Relaxed structures from a DFT study of an adlayer of AlF on Ru(0001)

They can include metastable forms and reference structures, such as a clean host or a free molecule. Learned potentials proposed many of the starting structures, and made any amorphous part.

A slab (AlFRu64), relaxed in rev-vdW-DF2 with the first 32 atoms held:
66
Lattice="10.8425 0 0 -5.4212 9.3898 0 0 0 22.5" pbc="T T F"
Ru 0 1.565 6
Ru 2.711 1.565 6
Ru 5.421 1.565 6
Ru 8.132 1.565 6
Ru -1.355 3.912 6
Ru 1.355 3.912 6
Ru 4.066 3.912 6
Ru 6.777 3.912 6
Ru -2.711 6.26 6
Ru 0 6.26 6
Ru 2.711 6.26 6
Ru 5.421 6.26 6
Ru -4.066 8.607 6
Ru -1.355 8.607 6
Ru 1.355 8.607 6
Ru 4.066 8.607 6
Ru 1.355 0.783 8.138
Ru 4.066 0.783 8.138
Ru 6.777 0.783 8.138
Ru 9.487 0.783 8.138
Ru 0 3.13 8.138
Ru 2.711 3.13 8.138
Ru 5.421 3.13 8.138
Ru 8.132 3.13 8.138
Ru -1.355 5.477 8.138
Ru 1.355 5.477 8.138
Ru 4.066 5.477 8.138
Ru 6.777 5.477 8.138
Ru -2.711 7.825 8.138
Ru 0 7.825 8.138
Ru 2.711 7.825 8.138
Ru 5.421 7.825 8.138
Ru 0 1.562 10.255
Ru 2.723 1.561 10.257
Ru 5.433 1.564 10.28
Ru 8.133 1.565 10.28
Ru -1.35 3.907 10.271
Ru 1.361 3.909 10.27
Ru 4.073 3.908 10.268
Ru 6.783 3.903 10.28
Ru -2.709 6.25 10.257
Ru 0.006 6.257 10.268
Ru 2.717 6.257 10.27
Ru 5.431 6.251 10.258
Ru -4.061 8.604 10.284
Ru -1.346 8.611 10.257
Ru 1.363 8.605 10.271
Ru 4.068 8.608 10.255
Ru 4.069 0.78 12.337
Ru 6.779 0.775 12.336
Ru 9.492 0.78 12.337
Ru 0.004 3.122 12.332
Ru 2.711 3.124 12.331
Ru 5.421 3.13 12.336
Ru 8.139 3.131 12.336
Ru -1.356 5.482 12.331
Ru 1.355 5.478 12.328
Ru 4.071 5.48 12.331
Ru 6.78 5.476 12.337
Ru -2.663 7.797 12.349
Ru -0.005 7.824 12.331
Ru 2.719 7.826 12.332
Ru 1.357 0.832 12.35
Ru 5.379 7.799 12.351
Al -4.059 8.605 14.319
F -4.054 8.605 15.976

A slab (AlFRu64), relaxed in rev-vdW-DF2 with the first 32 atoms held:
66
Lattice="10.8425 0 0 -5.4212 9.3898 0 0 0 22.5" pbc="T T F"
Ru 0 1.565 6
Ru 2.711 1.565 6
Ru 5.421 1.565 6
Ru 8.132 1.565 6
Ru -1.355 3.912 6
Ru 1.355 3.912 6
Ru 4.066 3.912 6
Ru 6.777 3.912 6
Ru -2.711 6.26 6
Ru 0 6.26 6
Ru 2.711 6.26 6
Ru 5.421 6.26 6
Ru -4.066 8.607 6
Ru -1.355 8.607 6
Ru 1.355 8.607 6
Ru 4.066 8.607 6
Ru 1.355 0.783 8.138
Ru 4.066 0.783 8.138
Ru 6.777 0.783 8.138
Ru 9.487 0.783 8.138
Ru 0 3.13 8.138
Ru 2.711 3.13 8.138
Ru 5.421 3.13 8.138
Ru 8.132 3.13 8.138
Ru -1.355 5.477 8.138
Ru 1.355 5.477 8.138
Ru 4.066 5.477 8.138
Ru 6.777 5.477 8.138
Ru -2.711 7.825 8.138
Ru 0 7.825 8.138
Ru 2.711 7.825 8.138
Ru 5.421 7.825 8.138
Ru 0.007 1.563 10.27
Ru 2.719 1.56 10.274
Ru 5.426 1.56 10.277
Ru 8.137 1.564 10.27
Ru -1.35 3.909 10.271
Ru 1.361 3.908 10.27
Ru 4.071 3.902 10.252
Ru 6.784 3.906 10.27
Ru -2.701 6.257 10.27
Ru 0.003 6.256 10.27
Ru 2.716 6.257 10.264
Ru 5.425 6.258 10.264
Ru -4.054 8.608 10.252
Ru -1.348 8.606 10.277
Ru 1.355 8.607 10.25
Ru 4.072 8.604 10.264
Ru 1.355 0.783 12.332
Ru 4.069 0.781 12.334
Ru 6.785 0.783 12.331
Ru 9.487 0.775 12.338
Ru 0.002 3.128 12.33
Ru 2.71 3.13 12.331
Ru 5.427 3.134 12.331
Ru 8.131 3.129 12.332
Ru 4.07 5.435 12.349
Ru -1.355 5.478 12.332
Ru 1.362 5.481 12.337
Ru 6.774 5.479 12.336
Ru -2.711 7.818 12.331
Ru 0.004 7.817 12.331
Ru 2.679 7.843 12.349
Ru 5.46 7.842 12.349
Al 4.072 7.041 14.338
F 4.068 7.037 15.994

A slab (AlFRu64), relaxed in rev-vdW-DF2 with the first 32 atoms held:
66
Lattice="10.8425 0 0 -5.4212 9.3898 0 0 0 22.5" pbc="T T F"
Ru 0 1.565 6
Ru 2.711 1.565 6
Ru 5.421 1.565 6
Ru 8.132 1.565 6
Ru -1.355 3.912 6
Ru 1.355 3.912 6
Ru 4.066 3.912 6
Ru 6.777 3.912 6
Ru -2.711 6.26 6
Ru 0 6.26 6
Ru 2.711 6.26 6
Ru 5.421 6.26 6
Ru -4.066 8.607 6
Ru -1.355 8.607 6
Ru 1.355 8.607 6
Ru 4.066 8.607 6
Ru 1.355 0.783 8.138
Ru 4.066 0.783 8.138
Ru 6.777 0.783 8.138
Ru 9.487 0.783 8.138
Ru 0 3.13 8.138
Ru 2.711 3.13 8.138
Ru 5.421 3.13 8.138
Ru 8.132 3.13 8.138
Ru -1.355 5.477 8.138
Ru 1.355 5.477 8.138
Ru 4.066 5.477 8.138
Ru 6.777 5.477 8.138
Ru -2.711 7.825 8.138
Ru 0 7.825 8.138
Ru 2.711 7.825 8.138
Ru 5.421 7.825 8.138
Ru 0.006 1.562 10.27
Ru 2.72 1.556 10.257
Ru 5.422 1.555 10.257
Ru 8.137 1.562 10.268
Ru -1.348 3.91 10.271
Ru 1.358 3.914 10.255
Ru 4.071 3.909 10.284
Ru 6.785 3.916 10.257
Ru -2.699 6.259 10.28
Ru 0.001 6.26 10.28
Ru 2.711 6.257 10.255
Ru 5.434 6.257 10.257
Ru -4.059 8.603 10.269
Ru -1.349 8.598 10.28
Ru 1.361 8.602 10.271
Ru 4.071 8.604 10.27
Ru 1.361 0.785 12.331
Ru 4.069 0.781 12.337
Ru 6.775 0.787 12.331
Ru 9.487 0.783 12.328
Ru 0.008 3.131 12.332
Ru 2.668 3.104 12.35
Ru 5.468 3.103 12.35
Ru 8.127 3.129 12.331
Ru -1.353 5.471 12.337
Ru 1.36 5.475 12.337
Ru 4.068 5.528 12.35
Ru 6.779 5.475 12.337
Ru -2.711 7.825 12.336
Ru 0.007 7.826 12.337
Ru 2.714 7.817 12.332
Ru 5.422 7.819 12.331
Al 4.07 3.91 14.318
F 4.066 3.912 15.975

A slab (Al4F4Ru64), relaxed in rev-vdW-DF2 with the first 32 atoms held:
72
Lattice="10.8425 0 0 -5.4212 9.3898 0 0 0 22.5" pbc="T T F"
Ru 0 1.565 6
Ru 2.711 1.565 6
Ru 5.421 1.565 6
Ru 8.132 1.565 6
Ru -1.355 3.912 6
Ru 1.355 3.912 6
Ru 4.066 3.912 6
Ru 6.777 3.912 6
Ru -2.711 6.26 6
Ru 0 6.26 6
Ru 2.711 6.26 6
Ru 5.421 6.26 6
Ru -4.066 8.607 6
Ru -1.355 8.607 6
Ru 1.355 8.607 6
Ru 4.066 8.607 6
Ru 1.355 0.783 8.138
Ru 4.066 0.783 8.138
Ru 6.777 0.783 8.138
Ru 9.487 0.783 8.138
Ru 0 3.13 8.138
Ru 2.711 3.13 8.138
Ru 5.421 3.13 8.138
Ru 8.132 3.13 8.138
Ru -1.355 5.477 8.138
Ru 1.355 5.477 8.138
Ru 4.066 5.477 8.138
Ru 6.777 5.477 8.138
Ru -2.711 7.825 8.138
Ru 0 7.825 8.138
Ru 2.711 7.825 8.138
Ru 5.421 7.825 8.138
Ru 5.44 1.569 10.25
Ru 4.085 3.917 10.25
Ru 2.729 6.264 10.25
Ru 1.374 8.611 10.25
Ru 0.007 1.561 10.254
Ru 2.709 1.557 10.263
Ru 8.143 1.564 10.279
Ru -1.348 3.908 10.254
Ru 1.354 3.904 10.263
Ru 6.788 3.911 10.279
Ru -2.704 6.256 10.254
Ru -0.001 6.252 10.263
Ru 5.432 6.258 10.279
Ru -4.059 8.603 10.254
Ru -1.356 8.599 10.263
Ru 4.077 8.606 10.279
Ru 6.786 0.784 12.332
Ru 9.497 0.782 12.336
Ru 5.431 3.132 12.332
Ru 8.141 3.129 12.336
Ru 4.075 5.479 12.332
Ru 6.786 5.477 12.336
Ru 2.72 7.827 12.332
Ru 5.431 7.824 12.336
Ru 1.311 0.751 12.368
Ru 4.11 0.803 12.365
Ru -0.044 3.099 12.368
Ru 2.755 3.15 12.364
Ru -1.4 5.446 12.368
Ru 1.4 5.498 12.365
Ru -2.755 7.793 12.368
Ru 0.045 7.845 12.364
Al 2.736 1.574 14.346
Al 1.387 3.925 14.347
Al 0.025 6.269 14.346
Al -1.325 8.619 14.347
F 3.338 0.355 15.605
F 1.982 2.704 15.605
F 0.627 5.05 15.605
F -0.729 7.398 15.605

A slab (Al4F4Ru64), relaxed in rev-vdW-DF2 with the first 32 atoms held:
72
Lattice="10.8425 0 0 -5.4212 9.3898 0 0 0 22.5" pbc="T T F"
Ru 0 1.565 6
Ru 2.711 1.565 6
Ru 5.421 1.565 6
Ru 8.132 1.565 6
Ru -1.355 3.912 6
Ru 1.355 3.912 6
Ru 4.066 3.912 6
Ru 6.777 3.912 6
Ru -2.711 6.26 6
Ru 0 6.26 6
Ru 2.711 6.26 6
Ru 5.421 6.26 6
Ru -4.066 8.607 6
Ru -1.355 8.607 6
Ru 1.355 8.607 6
Ru 4.066 8.607 6
Ru 1.355 0.783 8.138
Ru 4.066 0.783 8.138
Ru 6.777 0.783 8.138
Ru 9.487 0.783 8.138
Ru 0 3.13 8.138
Ru 2.711 3.13 8.138
Ru 5.421 3.13 8.138
Ru 8.132 3.13 8.138
Ru -1.355 5.477 8.138
Ru 1.355 5.477 8.138
Ru 4.066 5.477 8.138
Ru 6.777 5.477 8.138
Ru -2.711 7.825 8.138
Ru 0 7.825 8.138
Ru 2.711 7.825 8.138
Ru 5.421 7.825 8.138
Ru 0.027 1.57 10.249
Ru -1.339 3.92 10.249
Ru -2.691 6.259 10.25
Ru -4.044 8.617 10.248
Ru 4.058 8.597 10.227
Ru 2.714 1.562 10.273
Ru 5.432 1.555 10.256
Ru 8.12 1.561 10.253
Ru 1.365 3.913 10.283
Ru 4.069 3.913 10.254
Ru 6.77 3.903 10.255
Ru 5.418 6.242 10.254
Ru 0.008 6.258 10.283
Ru 2.716 6.256 10.279
Ru -1.344 8.606 10.281
Ru 1.362 8.602 10.281
Ru 4.073 0.78 12.337
Ru 9.5 0.778 12.312
Ru 0.004 3.135 12.335
Ru 2.717 3.13 12.34
Ru -1.348 5.478 12.338
Ru 1.361 5.473 12.34
Ru -2.701 7.823 12.334
Ru 0.004 7.827 12.34
Ru 2.7 7.815 12.349
Ru 5.431 7.832 12.313
Ru 1.365 0.782 12.387
Ru 6.745 0.756 12.386
Ru 5.372 3.096 12.36
Ru 8.17 3.156 12.358
Ru 4.031 5.455 12.383
Ru 6.818 5.493 12.359
Al 8.324 1.58 14.35
Al 6.74 3.886 14.346
Al 5.508 6.401 14.348
Al 5.169 9.241 14.372
F 9.475 0.777 15.579
F 7.429 2.667 15.579
F 6.018 5.088 15.577
F 5.377 7.802 15.573

A slab (Al4F4Ru64), relaxed in rev-vdW-DF2 with the first 32 atoms held:
72
Lattice="10.8425 0 0 -5.4212 9.3898 0 0 0 22.5" pbc="T T F"
Ru 0 1.565 6
Ru 2.711 1.565 6
Ru 5.421 1.565 6
Ru 8.132 1.565 6
Ru -1.355 3.912 6
Ru 1.355 3.912 6
Ru 4.066 3.912 6
Ru 6.777 3.912 6
Ru -2.711 6.26 6
Ru 0 6.26 6
Ru 2.711 6.26 6
Ru 5.421 6.26 6
Ru -4.066 8.607 6
Ru -1.355 8.607 6
Ru 1.355 8.607 6
Ru 4.066 8.607 6
Ru 1.355 0.783 8.138
Ru 4.066 0.783 8.138
Ru 6.777 0.783 8.138
Ru 9.487 0.783 8.138
Ru 0 3.13 8.138
Ru 2.711 3.13 8.138
Ru 5.421 3.13 8.138
Ru 8.132 3.13 8.138
Ru -1.355 5.477 8.138
Ru 1.355 5.477 8.138
Ru 4.066 5.477 8.138
Ru 6.777 5.477 8.138
Ru -2.711 7.825 8.138
Ru 0 7.825 8.138
Ru 2.711 7.825 8.138
Ru 5.421 7.825 8.138
Ru 0.001 1.562 10.252
Ru 2.722 1.558 10.259
Ru 5.431 1.564 10.266
Ru 8.139 1.561 10.255
Ru -1.353 3.911 10.281
Ru 1.358 3.913 10.252
Ru 4.079 3.904 10.258
Ru 6.782 3.904 10.266
Ru -2.701 6.259 10.266
Ru 0.007 6.256 10.255
Ru 2.711 6.257 10.252
Ru 5.432 6.253 10.259
Ru -4.053 8.599 10.258
Ru -1.35 8.599 10.266
Ru 1.358 8.606 10.281
Ru 4.069 8.608 10.252
Ru 4.132 0.744 12.337
Ru 6.78 0.777 12.329
Ru 9.469 0.793 12.331
Ru -0.005 3.132 12.334
Ru 5.449 3.114 12.337
Ru 8.138 3.129 12.329
Ru 6.842 5.439 12.337
Ru -1.352 5.472 12.329
Ru 1.337 5.488 12.331
Ru -2.683 7.809 12.337
Ru 0.006 7.824 12.329
Ru 2.706 7.827 12.334
Ru 1.35 0.777 12.392
Ru 2.712 3.136 12.392
Ru 4.06 5.472 12.392
Ru 5.423 7.831 12.393
Al 2.736 1.549 14.34
Al 5.445 6.244 14.341
Al 2.724 4.686 14.371
Al -5.409 9.382 14.371
F 10.641 0.11 16.005
F 2.925 1.435 15.979
F 2.502 4.805 16.004
F 5.628 6.128 15.98

A slab (Al6F6Ru64), relaxed in rev-vdW-DF2 with the first 32 atoms held:
76
Lattice="10.8425 0 0 -5.4212 9.3898 0 0 0 22.5" pbc="T T F"
Ru 0 1.565 6
Ru 2.711 1.565 6
Ru 5.421 1.565 6
Ru 8.132 1.565 6
Ru -1.355 3.912 6
Ru 1.355 3.912 6
Ru 4.066 3.912 6
Ru 6.777 3.912 6
Ru -2.711 6.26 6
Ru 0 6.26 6
Ru 2.711 6.26 6
Ru 5.421 6.26 6
Ru -4.066 8.607 6
Ru -1.355 8.607 6
Ru 1.355 8.607 6
Ru 4.066 8.607 6
Ru 1.355 0.783 8.138
Ru 4.066 0.783 8.138
Ru 6.777 0.783 8.138
Ru 9.487 0.783 8.138
Ru 0 3.13 8.138
Ru 2.711 3.13 8.138
Ru 5.421 3.13 8.138
Ru 8.132 3.13 8.138
Ru -1.355 5.477 8.138
Ru 1.355 5.477 8.138
Ru 4.066 5.477 8.138
Ru 6.777 5.477 8.138
Ru -2.711 7.825 8.138
Ru 0 7.825 8.138
Ru 2.711 7.825 8.138
Ru 5.421 7.825 8.138
Ru 2.709 1.556 10.244
Ru 5.443 1.57 10.247
Ru 1.353 3.904 10.246
Ru -0.002 6.251 10.244
Ru 2.732 6.265 10.247
Ru -1.357 8.599 10.246
Ru 0.003 1.558 10.265
Ru 8.147 1.555 10.263
Ru -1.348 3.909 10.283
Ru 4.077 3.912 10.252
Ru 6.781 3.919 10.265
Ru 5.436 6.25 10.263
Ru -2.708 6.253 10.265
Ru -4.058 8.604 10.283
Ru 1.366 8.607 10.252
Ru 4.071 8.614 10.265
Ru 4.112 0.807 12.331
Ru 6.79 0.78 12.327
Ru 9.484 0.774 12.342
Ru 2.738 3.141 12.349
Ru 5.432 3.141 12.328
Ru 8.063 3.08 12.322
Ru 1.402 5.502 12.331
Ru 4.08 5.476 12.327
Ru 6.774 5.469 12.342
Ru 0.028 7.836 12.349
Ru 2.722 7.835 12.328
Ru 5.352 7.774 12.322
Ru 1.343 0.796 12.431
Ru 0.008 3.107 12.43
Ru -1.368 5.491 12.431
Ru -2.703 7.802 12.43
Al -1.595 3.778 14.336
Al -4.306 8.474 14.336
Al 2.838 1.646 14.373
Al 1.499 3.982 14.371
Al 0.127 6.34 14.373
Al -1.212 8.677 14.371
F 3.65 0.539 15.605
F 2.15 2.804 15.627
F 0.939 5.234 15.605
F -0.563 7.497 15.627
F -1.649 3.746 16.002
F -4.36 8.442 16.002

A slab (Al6F6Ru64), relaxed in rev-vdW-DF2 with the first 32 atoms held:
76
Lattice="10.8425 0 0 -5.4212 9.3898 0 0 0 22.5" pbc="T T F"
Ru 0 1.565 6
Ru 2.711 1.565 6
Ru 5.421 1.565 6
Ru 8.132 1.565 6
Ru -1.355 3.912 6
Ru 1.355 3.912 6
Ru 4.066 3.912 6
Ru 6.777 3.912 6
Ru -2.711 6.26 6
Ru 0 6.26 6
Ru 2.711 6.26 6
Ru 5.421 6.26 6
Ru -4.066 8.607 6
Ru -1.355 8.607 6
Ru 1.355 8.607 6
Ru 4.066 8.607 6
Ru 1.355 0.783 8.138
Ru 4.066 0.783 8.138
Ru 6.777 0.783 8.138
Ru 9.487 0.783 8.138
Ru 0 3.13 8.138
Ru 2.711 3.13 8.138
Ru 5.421 3.13 8.138
Ru 8.132 3.13 8.138
Ru -1.355 5.477 8.138
Ru 1.355 5.477 8.138
Ru 4.066 5.477 8.138
Ru 6.777 5.477 8.138
Ru -2.711 7.825 8.138
Ru 0 7.825 8.138
Ru 2.711 7.825 8.138
Ru 5.421 7.825 8.138
Ru 2.703 1.557 10.232
Ru 1.349 3.902 10.241
Ru -0.003 6.258 10.241
Ru -1.353 8.593 10.24
Ru 0.003 1.56 10.288
Ru 5.439 1.574 10.254
Ru 8.14 1.554 10.252
Ru -1.346 3.901 10.268
Ru 4.086 3.915 10.263
Ru 6.779 3.915 10.25
Ru -2.709 6.255 10.264
Ru 2.735 6.261 10.254
Ru 5.43 6.256 10.257
Ru -4.066 8.605 10.27
Ru 1.369 8.607 10.253
Ru 4.066 8.611 10.255
Ru 1.337 0.784 12.346
Ru 4.085 0.793 12.309
Ru 6.784 0.78 12.326
Ru 9.499 0.793 12.327
Ru 2.691 3.103 12.348
Ru 8.123 3.07 12.323
Ru 1.38 5.495 12.32
Ru 0.036 7.843 12.35
Ru 2.716 7.825 12.325
Ru 5.377 7.836 12.328
Ru 0.002 3.111 12.354
Ru 5.448 3.127 12.396
Ru -1.336 5.458 12.402
Ru 4.074 5.489 12.382
Ru 6.753 5.463 12.426
Ru -2.706 7.851 12.407
Al 8.186 4.516 14.342
Al 6.672 7.179 14.348
Al 3.924 2.203 14.372
Al 2.358 4.514 14.38
Al 0.046 6.201 14.374
Al -1.346 8.7 14.375
F 3.974 0.761 15.555
F 3.309 3.479 15.598
F 1.172 5.297 15.575
F -0.637 7.455 15.566
F -2.507 4.414 16.001
F -4.178 7.36 16.007

A slab (Al6F6Ru64), relaxed in rev-vdW-DF2 with the first 32 atoms held:
76
Lattice="10.8425 0 0 -5.4212 9.3898 0 0 0 22.5" pbc="T T F"
Ru 0 1.565 6
Ru 2.711 1.565 6
Ru 5.421 1.565 6
Ru 8.132 1.565 6
Ru -1.355 3.912 6
Ru 1.355 3.912 6
Ru 4.066 3.912 6
Ru 6.777 3.912 6
Ru -2.711 6.26 6
Ru 0 6.26 6
Ru 2.711 6.26 6
Ru 5.421 6.26 6
Ru -4.066 8.607 6
Ru -1.355 8.607 6
Ru 1.355 8.607 6
Ru 4.066 8.607 6
Ru 1.355 0.783 8.138
Ru 4.066 0.783 8.138
Ru 6.777 0.783 8.138
Ru 9.487 0.783 8.138
Ru 0 3.13 8.138
Ru 2.711 3.13 8.138
Ru 5.421 3.13 8.138
Ru 8.132 3.13 8.138
Ru -1.355 5.477 8.138
Ru 1.355 5.477 8.138
Ru 4.066 5.477 8.138
Ru 6.777 5.477 8.138
Ru -2.711 7.825 8.138
Ru 0 7.825 8.138
Ru 2.711 7.825 8.138
Ru 5.421 7.825 8.138
Ru 2.701 1.552 10.22
Ru 5.439 1.571 10.244
Ru 1.353 3.913 10.233
Ru 4.088 3.915 10.245
Ru 6.778 3.91 10.21
Ru -1.352 8.595 10.232
Ru 0.002 1.555 10.283
Ru 8.153 1.554 10.274
Ru -1.353 3.914 10.288
Ru -2.703 6.25 10.289
Ru -0.014 6.245 10.258
Ru 2.725 6.272 10.255
Ru 5.43 6.273 10.275
Ru -4.067 8.603 10.282
Ru 1.377 8.603 10.254
Ru 4.072 8.605 10.295
Ru 1.354 0.777 12.341
Ru 4.077 0.796 12.303
Ru 6.786 0.78 12.329
Ru 2.728 3.123 12.299
Ru 8.049 3.081 12.327
Ru 6.704 5.419 12.332
Ru 1.392 5.5 12.337
Ru 4.072 5.483 12.331
Ru 0.038 7.841 12.337
Ru 2.72 7.825 12.34
Ru 9.488 0.78 12.351
Ru 0.044 3.109 12.421
Ru 5.441 3.139 12.385
Ru 5.423 7.82 12.351
Ru -2.704 7.874 12.421
Ru -1.377 5.462 12.539
Al 3.871 2.232 14.359
Al -1.469 3.512 14.352
Al 1.577 3.919 14.366
Al 0.163 6.35 14.392
Al -3.129 6.377 14.353
Al -1.237 8.789 14.37
F 4.088 0.816 15.561
F 2.758 3.132 15.56
F 0.937 5.178 15.592
F -0.461 7.607 15.592
F -1.535 3.374 16.012
F -3.274 6.398 16.014

A slab (Al6F6Ru64), relaxed in rev-vdW-DF2 with the first 32 atoms held:
76
Lattice="10.8425 0 0 -5.4212 9.3898 0 0 0 22.5" pbc="T T F"
Ru 0 1.565 6
Ru 2.711 1.565 6
Ru 5.421 1.565 6
Ru 8.132 1.565 6
Ru -1.355 3.912 6
Ru 1.355 3.912 6
Ru 4.066 3.912 6
Ru 6.777 3.912 6
Ru -2.711 6.26 6
Ru 0 6.26 6
Ru 2.711 6.26 6
Ru 5.421 6.26 6
Ru -4.066 8.607 6
Ru -1.355 8.607 6
Ru 1.355 8.607 6
Ru 4.066 8.607 6
Ru 1.355 0.783 8.138
Ru 4.066 0.783 8.138
Ru 6.777 0.783 8.138
Ru 9.487 0.783 8.138
Ru 0 3.13 8.138
Ru 2.711 3.13 8.138
Ru 5.421 3.13 8.138
Ru 8.132 3.13 8.138
Ru -1.355 5.477 8.138
Ru 1.355 5.477 8.138
Ru 4.066 5.477 8.138
Ru 6.777 5.477 8.138
Ru -2.711 7.825 8.138
Ru 0 7.825 8.138
Ru 2.711 7.825 8.138
Ru 5.421 7.825 8.138
Ru 0.027 1.568 10.249
Ru 8.126 1.564 10.239
Ru 6.772 3.904 10.249
Ru 5.419 6.247 10.238
Ru -2.688 6.26 10.249
Ru 4.057 8.597 10.218
Ru 2.721 1.555 10.253
Ru 5.425 1.558 10.268
Ru -1.347 3.917 10.253
Ru 1.362 3.919 10.265
Ru 4.073 3.908 10.283
Ru 0.009 6.25 10.268
Ru 2.707 6.257 10.273
Ru -4.05 8.612 10.252
Ru -1.351 8.614 10.267
Ru 1.366 8.601 10.297
Ru 4.062 0.769 12.343
Ru 9.513 0.783 12.3
Ru 0.009 3.139 12.329
Ru 2.637 3.076 12.327
Ru -1.346 5.474 12.334
Ru 1.355 5.47 12.342
Ru 6.821 5.507 12.331
Ru -2.696 7.831 12.331
Ru -0.058 7.777 12.339
Ru 5.426 7.83 12.312
Ru 1.374 0.781 12.382
Ru 6.782 0.802 12.434
Ru 5.424 3.11 12.43
Ru 8.158 3.146 12.352
Ru 4.054 5.506 12.441
Ru 2.741 7.799 12.38
Al 3.817 3.804 14.336
Al 1.113 8.571 14.333
Al 8.344 1.612 14.376
Al 6.878 3.955 14.375
Al 5.492 6.429 14.377
Al 5.181 9.257 14.369
F 9.55 0.838 15.56
F 7.576 2.769 15.607
F 6.303 5.249 15.572
F 5.382 7.845 15.573
F 3.733 3.734 16.001
F 1.32 8.567 15.99

A slab (Al8F8Ru64), relaxed in rev-vdW-DF2 with the first 32 atoms held:
80
Lattice="10.8425 0 0 -5.4212 9.3898 0 0 0 22.5" pbc="T T F"
Ru 0 1.565 6
Ru 2.711 1.565 6
Ru 5.421 1.565 6
Ru 8.132 1.565 6
Ru -1.355 3.912 6
Ru 1.355 3.912 6
Ru 4.066 3.912 6
Ru 6.777 3.912 6
Ru -2.711 6.26 6
Ru 0 6.26 6
Ru 2.711 6.26 6
Ru 5.421 6.26 6
Ru -4.066 8.607 6
Ru -1.355 8.607 6
Ru 1.355 8.607 6
Ru 4.066 8.607 6
Ru 1.355 0.783 8.138
Ru 4.066 0.783 8.138
Ru 6.777 0.783 8.138
Ru 9.487 0.783 8.138
Ru 0 3.13 8.138
Ru 2.711 3.13 8.138
Ru 5.421 3.13 8.138
Ru 8.132 3.13 8.138
Ru -1.355 5.477 8.138
Ru 1.355 5.477 8.138
Ru 4.066 5.477 8.138
Ru 6.777 5.477 8.138
Ru -2.711 7.825 8.138
Ru 0 7.825 8.138
Ru 2.711 7.825 8.138
Ru 5.421 7.825 8.138
Ru 8.148 1.56 10.245
Ru 6.773 3.907 10.243
Ru -0.009 6.251 10.245
Ru 2.719 6.265 10.24
Ru 5.427 6.256 10.219
Ru 1.372 8.6 10.233
Ru 0.004 1.574 10.286
Ru 2.716 1.564 10.288
Ru 5.415 1.57 10.253
Ru -1.331 3.912 10.264
Ru 1.353 3.892 10.262
Ru 4.071 3.898 10.255
Ru -2.696 6.266 10.265
Ru -4.046 8.606 10.261
Ru -1.366 8.607 10.255
Ru 4.069 8.614 10.253
Ru 6.769 0.772 12.301
Ru 0.01 3.148 12.348
Ru 5.427 3.134 12.333
Ru 8.111 3.143 12.311
Ru 1.381 5.49 12.306
Ru 4.08 5.493 12.319
Ru 6.758 5.473 12.32
Ru -2.701 7.821 12.343
Ru 0.024 7.836 12.309
Ru 2.709 7.819 12.331
Ru 5.422 7.788 12.31
Ru 1.344 0.758 12.42
Ru 4.112 0.756 12.44
Ru 2.718 3.18 12.448
Ru 9.466 0.786 12.452
Ru -1.362 5.472 12.498
Al 5.403 9.232 14.32
Al 2.727 1.57 14.37
Al 7.993 1.655 14.374
Al 8.03 4.622 14.399
Al 2.707 4.85 14.389
Al 0.107 6.321 14.382
Al 0.143 9.292 14.388
Al 5.44 6.275 14.492
F 6.782 0.777 15.518
F 8.156 3.127 15.537
F 1.34 5.461 15.522
F 4.06 5.484 15.502
F 6.81 5.489 15.514
F -0.012 7.813 15.531
F 5.426 7.865 15.564
F 2.729 1.566 16.055

A slab (Al8F8Ru64), relaxed in rev-vdW-DF2 with the first 32 atoms held:
80
Lattice="10.8425 0 0 -5.4212 9.3898 0 0 0 22.5" pbc="T T F"
Ru 0 1.565 6
Ru 2.711 1.565 6
Ru 5.421 1.565 6
Ru 8.132 1.565 6
Ru -1.355 3.912 6
Ru 1.355 3.912 6
Ru 4.066 3.912 6
Ru 6.777 3.912 6
Ru -2.711 6.26 6
Ru 0 6.26 6
Ru 2.711 6.26 6
Ru 5.421 6.26 6
Ru -4.066 8.607 6
Ru -1.355 8.607 6
Ru 1.355 8.607 6
Ru 4.066 8.607 6
Ru 1.355 0.783 8.138
Ru 4.066 0.783 8.138
Ru 6.777 0.783 8.138
Ru 9.487 0.783 8.138
Ru 0 3.13 8.138
Ru 2.711 3.13 8.138
Ru 5.421 3.13 8.138
Ru 8.132 3.13 8.138
Ru -1.355 5.477 8.138
Ru 1.355 5.477 8.138
Ru 4.066 5.477 8.138
Ru 6.777 5.477 8.138
Ru -2.711 7.825 8.138
Ru 0 7.825 8.138
Ru 2.711 7.825 8.138
Ru 5.421 7.825 8.138
Ru 5.42 1.557 10.243
Ru 1.365 3.919 10.231
Ru 4.073 3.909 10.224
Ru 2.71 6.256 10.238
Ru 1.364 8.607 10.215
Ru 0.001 1.543 10.252
Ru 2.718 1.55 10.256
Ru 8.151 1.567 10.272
Ru -1.364 3.915 10.263
Ru 6.792 3.922 10.266
Ru 0.003 6.246 10.259
Ru -2.715 6.25 10.279
Ru 5.447 6.257 10.268
Ru -4.062 8.605 10.287
Ru -1.36 8.608 10.254
Ru 4.08 8.614 10.259
Ru 4.076 0.787 12.336
Ru 6.765 0.755 12.324
Ru 9.496 0.774 12.34
Ru 0.044 3.123 12.289
Ru 2.722 3.146 12.319
Ru 5.403 3.126 12.325
Ru 1.375 5.472 12.33
Ru 4.055 5.452 12.323
Ru 6.766 5.468 12.347
Ru 0.032 7.843 12.307
Ru 2.695 7.824 12.316
Ru 1.36 0.829 12.445
Ru -1.336 5.484 12.429
Ru -2.683 7.822 12.416
Ru 5.38 7.796 12.445
Ru 8.1 3.095 12.46
Al -1.238 3.807 14.309
Al -1.199 7.113 14.322
Al 6.646 2.251 14.392
Al 1.363 2.505 14.388
Al 3.93 6.95 14.383
Al -4.079 8.613 14.37
Al 4.098 3.91 14.494
Al 1.37 8.603 14.49
F 6.795 0.783 15.525
F 2.71 3.125 15.506
F 5.458 3.122 15.526
F 4.099 5.487 15.518
F 2.729 7.808 15.513
F -0.014 3.117 15.551
F -0.012 7.802 15.556
F -4.074 8.607 16.055
